Relaxed structures from a DFT study of the reaction NH3* → NH2* + H* on Mo(110) precovered with 4.5 N(CH3)2 per nm²

They can include metastable forms and reference structures, such as a clean host or a free molecule. Learned potentials proposed many of the starting structures, and made any amorphous part.

A slab (C10H30Mo64N5), relaxed in rev-vdW-DF2 with the first 32 atoms held:
109
Lattice="10.9074 0 0 -3.6358 10.2836 0 0 0 22.5" pbc="T T F"
Mo 0 0 6
Mo 2.727 0 6
Mo 5.454 0 6
Mo 8.181 0 6
Mo -0.909 2.571 6
Mo 1.818 2.571 6
Mo 4.545 2.571 6
Mo 7.272 2.571 6
Mo -1.818 5.142 6
Mo 0.909 5.142 6
Mo 3.636 5.142 6
Mo 6.363 5.142 6
Mo -2.727 7.713 6
Mo 0 7.713 6
Mo 2.727 7.713 6
Mo 5.454 7.713 6
Mo 0.909 1.285 8.226
Mo 3.636 1.285 8.226
Mo 6.363 1.285 8.226
Mo 9.089 1.285 8.226
Mo 0 3.856 8.226
Mo 2.727 3.856 8.226
Mo 5.454 3.856 8.226
Mo 8.181 3.856 8.226
Mo -0.909 6.427 8.226
Mo 1.818 6.427 8.226
Mo 4.545 6.427 8.226
Mo 7.272 6.427 8.226
Mo -1.818 8.998 8.226
Mo 0.909 8.998 8.226
Mo 3.636 8.998 8.226
Mo 6.363 8.998 8.226
Mo -0.914 2.589 10.447
Mo 1.809 2.576 10.448
Mo 8.161 7.723 10.441
Mo -3.621 10.276 10.437
Mo 4.566 10.274 10.445
Mo 4.522 2.587 10.467
Mo 7.245 2.599 10.481
Mo -1.802 5.134 10.453
Mo 0.923 5.13 10.455
Mo 3.665 5.112 10.483
Mo 6.382 5.125 10.456
Mo -0.016 7.73 10.478
Mo 2.692 7.75 10.483
Mo 5.419 7.742 10.47
Mo 1.854 10.246 10.492
Mo -0.883 10.256 10.471
Mo 0.914 1.31 12.535
Mo 3.663 1.276 12.532
Mo 6.363 1.264 12.54
Mo 9.081 1.304 12.529
Mo -0.891 6.392 12.536
Mo 4.538 6.444 12.53
Mo 7.243 6.433 12.519
Mo 0.02 3.852 12.611
Mo 1.834 6.415 12.553
Mo 8.198 3.814 12.682
Mo 2.723 3.906 12.703
Mo -1.869 9.018 12.654
Mo 6.378 8.969 12.671
Mo 5.474 3.861 12.895
Mo 0.831 9.012 12.931
Mo 3.643 9.012 12.935
N 3.934 3.712 14.507
N 7.051 4.057 14.506
N -0.872 8.831 14.54
N 5.305 9.271 14.524
H 8.955 1.17 14.618
H 7.169 6.222 14.64
N 2.22 8.83 14.604
H 3.941 1.572 14.695
H -0.564 6.695 14.731
H 1.992 6.693 14.79
H 2.134 0.532 14.973
H 4.038 5.761 14.984
H 5.838 0.601 15.086
H 7.035 2.02 15.057
H 5.322 7.249 15.144
C 9.186 0.257 15.217
C 3.772 2.493 15.295
C 7.258 5.296 15.253
C -1.001 7.569 15.274
C 2.21 7.597 15.396
H 10.238 0.339 15.544
C 7.205 3 15.512
C 3.836 4.803 15.479
H -2.059 7.366 15.504
C 5.546 8.243 15.546
C -1.354 9.856 15.483
C 2.196 9.913 15.592
H 2.76 2.446 15.738
H 8.265 5.301 15.711
H 8.227 3.011 15.943
H 2.823 4.85 15.927
H 3.173 7.429 15.9
H 6.605 8.25 15.877
H -2.33 9.55 15.908
H 8.539 0.366 16.111
H 4.514 2.436 16.117
H 6.51 5.421 16.061
H -0.46 7.599 16.241
H 1.436 7.645 16.18
H 1.289 9.857 16.221
H 6.49 3.143 16.348
H 4.563 4.661 16.303
H 3.067 9.85 16.269
H -0.659 9.998 16.335
H 4.925 8.426 16.446
